Relaxed surfaces of HgCd3Te4 (I-42m)

Miller indices refer to the conventional cell with roughly a = 6.5 Å, c = 13.0 Å. A slab's termination, or an adsorbate's site, needn't be the most stable one. Unless it was free, the lattice is the bulk crystal's, which may come from another functional.

A (110) slab (9 Cd, 3 Hg and 12 Te atoms), relaxed in r2SCAN with the first 8 atoms held:
24
Lattice="8.036 0 0 -2.679 7.5763 0 0 0 25.9845" pbc="T T F"
Cd 0 0 11.829
Te 2.679 0.94 11.829
Hg 2.679 3.788 11.829
Te 5.364 4.737 11.829
Cd 4.018 0 14.149
Te 6.693 0.95 14.143
Cd -1.339 3.788 14.149
Te 1.336 4.738 14.155
Te 2.779 0.89 7
Te 5.444 4.66 7
Cd 3.037 3.535 7.808
Hg -2.292 7.302 7.794
Cd 3.957 0.054 9.418
Cd 6.625 3.828 9.418
Te 6.653 0.978 9.558
Te 1.277 4.779 9.554
Te 2.627 0.974 16.422
Te 5.314 4.775 16.422
Hg 7.922 0.081 16.595
Cd 2.625 3.826 16.558
Cd -0.969 3.542 18.19
Cd 1.694 7.309 18.19
Te 6.767 0.897 19.013
Te 1.445 4.661 18.978

A (102) slab (15 Cd, 5 Hg and 20 Te atoms), relaxed in r2SCAN:
40
Lattice="6.5612 0 0 0 18.5583 0 0 0 23.6712" pbc="T T F"
Te 1.684 2.335 6.991
Te 1.653 6.963 6.974
Te 1.682 11.594 7.015
Te 1.679 16.221 6.995
Hg 0.403 0.001 7.773
Cd 0.355 4.638 7.785
Cd 0.357 9.286 7.794
Cd 0.37 13.909 7.803
Cd 3.141 2.328 9.404
Hg 3.046 6.963 9.405
Cd 3.129 11.586 9.432
Cd 3.126 16.238 9.413
Te 4.784 0 9.52
Te 4.775 4.658 9.547
Te 4.775 13.914 9.549
Te 4.778 9.263 9.563
Cd 6.445 0.006 11.814
Te 1.552 2.321 11.805
Cd 6.45 4.64 11.836
Te 1.565 11.581 11.845
Hg 6.485 13.919 11.836
Te 1.565 16.257 11.827
Te 1.552 6.958 11.867
Cd 6.445 9.273 11.857
Te 4.778 0.016 14.109
Te 4.775 4.622 14.124
Te 4.775 13.923 14.122
Te 4.784 9.279 14.151
Cd 3.129 16.252 14.239
Hg 3.046 2.316 14.267
Cd 3.141 6.952 14.267
Cd 3.126 11.599 14.259
Cd 0.355 4.641 15.887
Hg 0.403 9.279 15.899
Cd 0.37 13.929 15.868
Cd 0.357 18.552 15.877
Te 1.653 2.317 16.697
Te 1.684 6.945 16.681
Te 1.679 11.617 16.676
Te 1.682 16.244 16.656

A (001) slab (6 Cd, 2 Hg and 8 Te atoms), relaxed in r2SCAN:
16
Lattice="6.5612 0 0 0 6.5612 0 0 0 27.503" pbc="T T F"
Cd 0 3.281 8.685
Te 1.856 1.404 8.759
Te 4.706 5.157 8.759
Hg 3.281 3.281 10.431
Cd 0 0 10.462
Te 4.957 1.675 12.118
Te 1.604 4.886 12.118
Cd 3.281 0 13.674
Cd 0 3.281 13.829
Te 1.676 1.605 15.385
Te 4.885 4.956 15.385
Cd 3.281 3.281 17.041
Hg 0 0 17.072
Te 5.136 1.877 18.744
Te 1.425 4.684 18.744
Cd 3.281 0 18.818

A (103) slab (18 Cd, 6 Hg and 24 Te atoms), relaxed in r2SCAN with the first 18 atoms held:
48
Lattice="12.275 0 0 3.5071 12.6451 0 0 0 25.2988" pbc="T T F"
Te 11.392 1.943 10.83
Te 13.145 8.265 10.83
Hg 1.754 2.918 11.286
Hg 3.507 9.241 11.286
Te 3.512 0.724 11.742
Te 5.266 7.046 11.742
Cd 6.138 1.702 12.196
Cd 7.891 8.025 12.196
Te 9.647 5.84 12.645
Te 11.401 12.162 12.645
Cd 10.522 0.486 13.106
Cd 12.275 6.809 13.106
Te 1.754 4.624 13.567
Te 3.508 10.947 13.567
Cd 4.384 5.593 14.016
Cd 6.138 11.915 14.016
Te 6.131 3.402 14.469
Te 7.885 9.724 14.469
Te 4.07 0.732 7.005
Hg 6.542 0.252 7.739
Te 12.332 11.477 7.899
Te 10.561 5.333 7.975
Te 2.617 4.091 8.829
Hg 9.495 7.592 8.794
Te 4.305 10.461 8.85
Cd 13.008 6.025 9.204
Cd 6.569 12.075 9.194
Cd 14.643 12.389 9.159
Te 7.002 2.957 9.79
Cd 4.984 4.84 10.036
Te 8.603 9.751 10.028
Cd 9.496 4.066 10.376
Cd 11.372 10.487 10.364
Hg 8.782 4.381 14.972
Hg 10.576 10.794 15.007
Cd 1.004 2.554 15.29
Te 12.522 8.647 15.262
Te 10.499 2.151 15.429
Cd 6.839 7.74 16.141
Cd 3.12 9.647 16.131
Cd 5.228 1.381 16.154
Te 4.217 7.068 16.42
Te 2.582 0.685 16.495
Cd 10.631 7.32 16.538
Cd 13.184 12.633 17.188
Te 8.577 5.911 17.41
Te 10.434 12.222 17.4
Te 15.124 11.196 18.333
